Relaxed structures: I4/mcm Mo5Si3(100) on I41md NbAs(001)

1 cell of Mo5Si3(100) on 4 of NbAs(001), with [001] along [1-10]; the film is strained by +1.4% and −0.2% in the plane and −0.2% along its normal. The learned potential PET-MAD placed the film on the substrate, for up to three pairs of terminations. DFT then relaxed up to 6 Å on each side of the interface, with the rest of the substrate held and the rest of the film rigid, and the same atoms of each slab alone.

The interface (16 As, 30 Mo, 16 Nb and 18 Si atoms), relaxed in r2SCAN+rVV10:
80
Lattice="3.4535 3.4535 0 -6.9071 6.9071 0 0 0 38.4" pbc="T T F"
As -1.729 5.173 6.837
As 1.724 5.174 6.837
As -5.183 8.627 6.837
As -1.729 8.627 6.837
Nb 0 3.447 7.761
Nb -3.453 6.901 7.761
Nb 0 6.901 7.761
Nb -3.453 10.354 7.761
As 0.001 1.72 9.76
As -3.453 5.173 9.76
As 0.001 5.173 9.76
As -3.453 8.627 9.76
Nb -1.725 3.448 10.733
Nb 1.728 3.448 10.733
Nb -5.179 6.902 10.733
Nb -1.725 6.902 10.733
As 0.001 3.449 12.69
As -3.461 3.473 12.687
As -3.453 6.903 12.703
As -3.444 10.333 12.687
Nb -1.721 5.197 13.647
Nb 1.728 5.176 13.613
Nb -5.184 8.609 13.647
Nb -1.726 8.63 13.699
As 1.851 3.386 15.594
As -1.853 3.514 15.594
As -5.194 6.936 15.673
As -1.715 6.87 15.672
Nb -0.08 1.856 16.396
Nb 0.078 5.044 16.396
Nb -3.519 5.243 16.734
Nb -3.389 8.564 16.734
Mo -1.104 6.273 18.286
Mo -5.807 7.536 18.287
Mo -0.001 3.451 18.849
Mo 1.725 5.179 18.821
Si -3.456 6.904 18.911
Si -1.729 8.631 18.915
Mo -2.737 4.469 19.694
Mo -4.174 9.341 19.695
Si 0.251 1.464 20.506
Si -0.255 5.438 20.506
Mo -4.881 6.6 21.068
Mo -2.031 7.209 21.068
Mo -1.401 3.123 21.553
Mo 1.398 3.78 21.553
Si -3.173 4.891 22.106
Si -3.739 8.917 22.107
Mo 0.684 1.039 22.96
Mo -0.688 5.864 22.96
Si -0.002 3.453 23.702
Si 1.725 5.18 23.699
Mo -3.456 6.903 23.697
Mo -1.731 8.63 23.706
Mo 2.409 2.769 24.436
Mo -2.414 4.135 24.436
Si -1.434 6.583 25.306
Si -5.479 7.222 25.304
Mo -0.339 2.058 25.859
Mo 0.337 4.843 25.863
Mo -3.791 5.514 26.346
Mo -3.12 8.298 26.344
Si 2.019 3.152 26.873
Si -2.029 3.745 26.873
Mo -1.021 6.201 27.776
Mo -5.888 7.613 27.773
Mo -0.006 3.45 28.502
Si -5.182 5.184 28.469
Mo 1.722 5.176 28.503
Si -3.454 6.909 28.47
Mo -2.76 4.486 29.194
Mo -4.152 9.329 29.197
Si 0.293 1.421 30.199
Si -0.304 5.47 30.204
Mo -4.82 6.556 30.57
Mo -2.075 7.269 30.567
Mo -1.451 3.156 30.962
Mo 1.433 3.726 30.962
Si -3.18 4.92 31.646
Si -3.709 8.902 31.653

The strained slab of I4/mcm Mo5Si3(100) alone (30 Mo and 18 Si atoms), relaxed in r2SCAN+rVV10:
48
Lattice="3.4535 3.4535 0 -6.9071 6.9071 0 0 0 26.88" pbc="T T F"
Mo -1.032 6.201 6.882
Mo -5.894 7.61 6.882
Si -3.463 6.906 7.055
Si -1.735 8.633 7.055
Mo -0.008 3.453 7.43
Mo 1.719 5.179 7.429
Mo -2.76 4.478 8.013
Mo -4.164 9.335 8.014
Si 0.259 1.459 9.026
Si -0.275 5.447 9.026
Mo -4.828 6.545 9.352
Mo -2.096 7.267 9.352
Mo -1.446 3.164 9.97
Mo 1.43 3.742 9.97
Si -3.186 4.898 10.485
Si -3.739 8.913 10.485
Mo 0.692 1.026 11.386
Mo -0.709 5.88 11.386
Si -0.008 3.454 12.093
Si 1.719 5.181 12.09
Mo -3.462 6.904 12.088
Mo -1.737 8.631 12.097
Mo 2.403 2.77 12.827
Mo -2.42 4.136 12.827
Si -1.44 6.584 13.697
Si -5.485 7.224 13.695
Mo -0.345 2.06 14.25
Mo 0.331 4.844 14.254
Mo -3.798 5.516 14.737
Mo -3.126 8.299 14.735
Si 2.013 3.153 15.264
Si -2.035 3.746 15.264
Mo -1.027 6.202 16.167
Mo -5.894 7.614 16.164
Mo -0.012 3.452 16.893
Mo 1.715 5.178 16.894
Si -3.46 6.91 16.861
Si -1.734 8.639 16.86
Mo -2.766 4.487 17.584
Mo -4.158 9.33 17.588
Si 0.287 1.422 18.59
Si -0.31 5.471 18.595
Mo -4.826 6.558 18.962
Mo -2.081 7.27 18.958
Mo -1.457 3.157 19.352
Mo 1.427 3.727 19.353
Si -3.186 4.922 20.037
Si -3.715 8.903 20.044

The interface (16 As, 30 Mo, 16 Nb and 18 Si atoms), relaxed in r2SCAN+rVV10:
80
Lattice="3.4535 3.4535 0 -6.9071 6.9071 0 0 0 38.4" pbc="T T F"
As -1.729 5.173 6.986
As 1.724 5.174 6.986
As -5.183 8.627 6.986
As -1.729 8.627 6.986
Nb 0 3.447 7.91
Nb -3.453 6.901 7.91
Nb 0 6.901 7.91
Nb -3.453 10.354 7.91
As 0.001 1.72 9.909
As -3.453 5.173 9.909
As 0.001 5.173 9.909
As -3.453 8.627 9.909
Nb -1.725 3.448 10.882
Nb 1.728 3.448 10.882
Nb -5.179 6.902 10.882
Nb -1.725 6.902 10.882
As 3.447 3.45 12.847
As -3.437 6.912 12.829
As 0.008 6.86 12.826
As -0.01 3.404 12.853
Nb -1.734 5.128 13.773
Nb 1.702 5.123 13.848
Nb -5.151 5.196 13.751
Nb -5.178 8.63 13.814
As -5.18 6.934 15.749
As -1.624 6.925 15.661
As -1.748 3.374 15.808
As 1.672 3.388 15.868
Nb -3.366 5.247 16.508
Nb -0.076 5.121 16.744
Nb -3.323 8.577 16.683
Nb -0.082 1.65 16.875
Si -1.328 8.187 18.458
Si -5.041 8.401 18.527
Mo -2.308 3.578 18.584
Mo 0.767 3.836 18.909
Mo -6.406 6.453 19.419
Mo -3.305 6.817 19.367
Si -1.086 5.589 19.463
Si -0.673 1.721 19.605
Mo -3.978 4.316 20.771
Mo 1.583 2.213 20.872
Mo -1.123 3.469 21.395
Mo 0.674 5.122 21.368
Si -4.668 6.706 21.46
Si -2.924 8.423 21.459
Mo -0.138 0.572 22.221
Mo -2.182 6.057 22.169
Si -3.173 3.617 23.049
Si 0.859 3.094 23.073
Mo -4.947 5.397 23.599
Mo -4.271 8.181 23.604
Mo -1.492 1.945 24.087
Mo -0.821 4.729 24.085
Si -2.59 6.468 24.641
Si -6.633 7.106 24.641
Mo 1.255 2.654 25.51
Mo -3.568 4.017 25.511
Si -1.156 3.337 26.244
Si 0.57 5.064 26.248
Mo -2.883 8.514 26.243
Mo -4.612 6.788 26.252
Mo -0.466 0.921 26.949
Mo -1.847 5.751 26.948
Si -4.318 4.764 27.877
Si -4.902 8.811 27.875
Mo -2.56 3.017 28.369
Mo 0.252 3.658 28.367
Mo -5.96 6.414 28.955
Mo -3.258 7.167 28.957
Si -0.864 1.321 29.33
Si -1.444 5.355 29.33
Mo 1.617 2.291 30.351
Mo -3.927 4.381 30.355
Mo -1.157 3.339 30.883
Mo 0.574 5.066 30.888
Si -4.609 6.788 31.232
Si -2.884 8.518 31.232
Mo -0.166 0.62 31.502
Mo -2.147 6.051 31.502

The strained slab of I4/mcm Mo5Si3(100) alone (30 Mo and 18 Si atoms), relaxed in r2SCAN+rVV10:
48
Lattice="3.4535 3.4535 0 -6.9071 6.9071 0 0 0 26.88" pbc="T T F"
Si -4.372 4.822 6.822
Si -4.824 8.724 6.823
Mo -2.641 3.079 7.507
Mo 0.341 3.551 7.507
Mo -6.006 6.446 7.912
Mo -3.198 7.093 7.912
Si -0.879 1.32 8.303
Si -1.417 5.312 8.302
Mo 1.612 2.28 9.278
Mo -3.912 4.35 9.278
Mo -1.149 3.317 10.001
Mo 0.579 5.042 10.001
Si -4.602 6.769 10.001
Si -2.876 8.497 10.001
Mo -0.109 0.551 10.717
Mo -2.189 6.08 10.716
Si 0.876 3.019 11.605
Si -3.173 3.612 11.605
Mo -4.94 5.376 12.14
Mo -4.264 8.16 12.144
Mo -1.485 1.925 12.627
Mo -0.814 4.708 12.626
Si -2.583 6.448 13.181
Si -6.626 7.085 13.181
Mo 1.263 2.634 14.051
Mo -3.561 3.997 14.051
Si -1.149 3.317 14.785
Si 0.577 5.044 14.788
Mo -4.605 6.767 14.792
Mo -2.876 8.494 14.783
Mo -0.459 0.901 15.489
Mo -1.84 5.731 15.488
Si -4.31 4.744 16.418
Si -4.895 8.791 16.416
Mo -2.553 2.996 16.91
Mo 0.259 3.638 16.908
Mo -5.953 6.393 17.495
Mo -3.251 7.147 17.497
Si -0.857 1.3 17.87
Si -1.437 5.334 17.87
Mo 1.624 2.27 18.892
Mo -3.92 4.36 18.895
Mo -1.149 3.318 19.423
Mo 0.581 5.045 19.428
Si -4.601 6.768 19.772
Si -2.876 8.498 19.773
Mo -0.159 0.6 20.042
Mo -2.14 6.031 20.042

The interface (16 As, 30 Mo, 16 Nb and 18 Si atoms), relaxed in r2SCAN+rVV10:
80
Lattice="3.4535 3.4535 0 -6.9071 6.9071 0 0 0 38.4" pbc="T T F"
As -1.729 5.173 6.512
As 1.724 5.174 6.512
As -5.183 8.627 6.512
As -1.729 8.627 6.512
Nb 0 3.447 7.436
Nb -3.453 6.901 7.436
Nb 0 6.901 7.436
Nb -3.453 10.354 7.436
As 0.001 1.72 9.435
As -3.453 5.173 9.435
As 0.001 5.173 9.435
As -3.453 8.627 9.435
Nb -1.725 3.448 10.408
Nb 1.728 3.448 10.408
Nb -5.179 6.902 10.408
Nb -1.725 6.902 10.408
As 0.001 6.902 12.345
As 0.005 3.393 12.368
As -3.456 6.958 12.368
As -3.452 10.356 12.396
Nb -1.726 5.176 13.25
Nb 1.703 5.107 13.332
Nb -5.154 5.245 13.332
Nb -5.179 8.629 13.439
As -1.65 3.413 15.157
As -1.802 6.939 15.157
As 1.805 3.383 15.503
As -5.257 6.969 15.503
Nb -3.44 5.141 16.019
Nb -0.012 5.21 16.018
Nb -0.09 1.846 16.525
Nb -3.362 8.505 16.526
Mo -1.963 3.671 17.748
Mo -1.49 6.679 17.749
Si 0.331 4.831 18.558
Si -3.784 5.519 18.558
Mo -2.771 7.954 19.45
Mo -0.683 2.397 19.451
Si -5.181 8.629 19.808
Si -3.454 10.355 19.829
Mo -1.727 5.175 20.189
Mo 0 6.902 20.187
Mo 1.081 4.089 20.832
Mo -4.535 6.261 20.831
Si -1.417 3.137 21.754
Si -2.037 7.214 21.754
Mo 0.377 1.343 22.195
Mo -3.832 9.007 22.195
Mo -3.15 4.872 22.767
Mo -0.304 5.48 22.767
Si 1.44 3.736 23.295
Si -4.895 6.613 23.294
Mo -1.042 2.767 24.159
Mo -2.412 7.584 24.16
Si -1.727 5.177 24.896
Si 0.001 6.904 24.893
Mo -5.18 8.627 24.891
Mo -3.455 10.354 24.901
Mo 0.685 4.493 25.63
Mo -4.139 5.859 25.63
Si -0.297 2.039 26.499
Si -3.159 8.307 26.5
Mo -2.047 3.771 27.03
Mo -1.403 6.581 27.03
Mo 2.104 3.076 27.58
Mo -5.558 7.276 27.583
Si 0.307 4.866 28.027
Si -3.765 5.482 28.028
Mo -0.672 2.397 28.987
Mo -2.782 7.959 28.987
Mo -1.729 5.178 29.639
Mo -0.002 6.902 29.637
Si -5.18 8.628 29.882
Si -3.454 10.355 29.887
Mo 0.992 4.184 30.34
Mo -4.445 6.164 30.342
Si -1.371 3.091 31.354
Si -2.092 7.267 31.36
Mo -3.079 4.803 31.983
Mo -0.378 5.555 31.98

The strained slab of I4/mcm Mo5Si3(100) alone (30 Mo and 18 Si atoms), relaxed in r2SCAN+rVV10:
48
Lattice="3.4535 3.4535 0 -6.9071 6.9071 0 0 0 28" pbc="T T F"
Mo -2.056 3.775 6.945
Mo -1.399 6.573 6.943
Si 0.377 4.795 7.486
Si -3.833 5.553 7.486
Mo -0.734 2.454 8.577
Mo -2.721 7.894 8.576
Si -5.181 8.628 9
Si -3.454 10.354 9.004
Mo -1.728 5.174 9.236
Mo -0.001 6.901 9.236
Mo 1.05 4.123 9.915
Mo -4.505 6.225 9.914
Si -1.44 3.159 10.857
Si -2.016 7.189 10.857
Mo 0.353 1.369 11.319
Mo -3.809 8.979 11.319
Mo -3.146 4.866 11.859
Mo -0.31 5.483 11.859
Si 1.443 3.735 12.394
Si -4.9 6.612 12.393
Mo -1.043 2.766 13.265
Mo -2.413 7.583 13.265
Si -1.728 5.176 14.002
Si 0 6.903 13.999
Mo -5.181 8.626 13.997
Mo -3.456 10.353 14.007
Mo 0.684 4.492 14.736
Mo -4.14 5.857 14.736
Si -0.297 2.038 15.604
Si -3.16 8.306 15.606
Mo -2.047 3.77 16.136
Mo -1.403 6.579 16.136
Mo 2.104 3.074 16.686
Mo -5.559 7.275 16.689
Si 0.306 4.864 17.133
Si -3.765 5.48 17.133
Mo -0.673 2.396 18.093
Mo -2.783 7.958 18.093
Mo -1.73 5.177 18.744
Mo -0.003 6.901 18.742
Si -5.181 8.627 18.988
Si -3.455 10.354 18.993
Mo 0.991 4.183 19.445
Mo -4.445 6.163 19.448
Si -1.371 3.09 20.46
Si -2.093 7.266 20.466
Mo -3.08 4.802 21.088
Mo -0.379 5.554 21.086
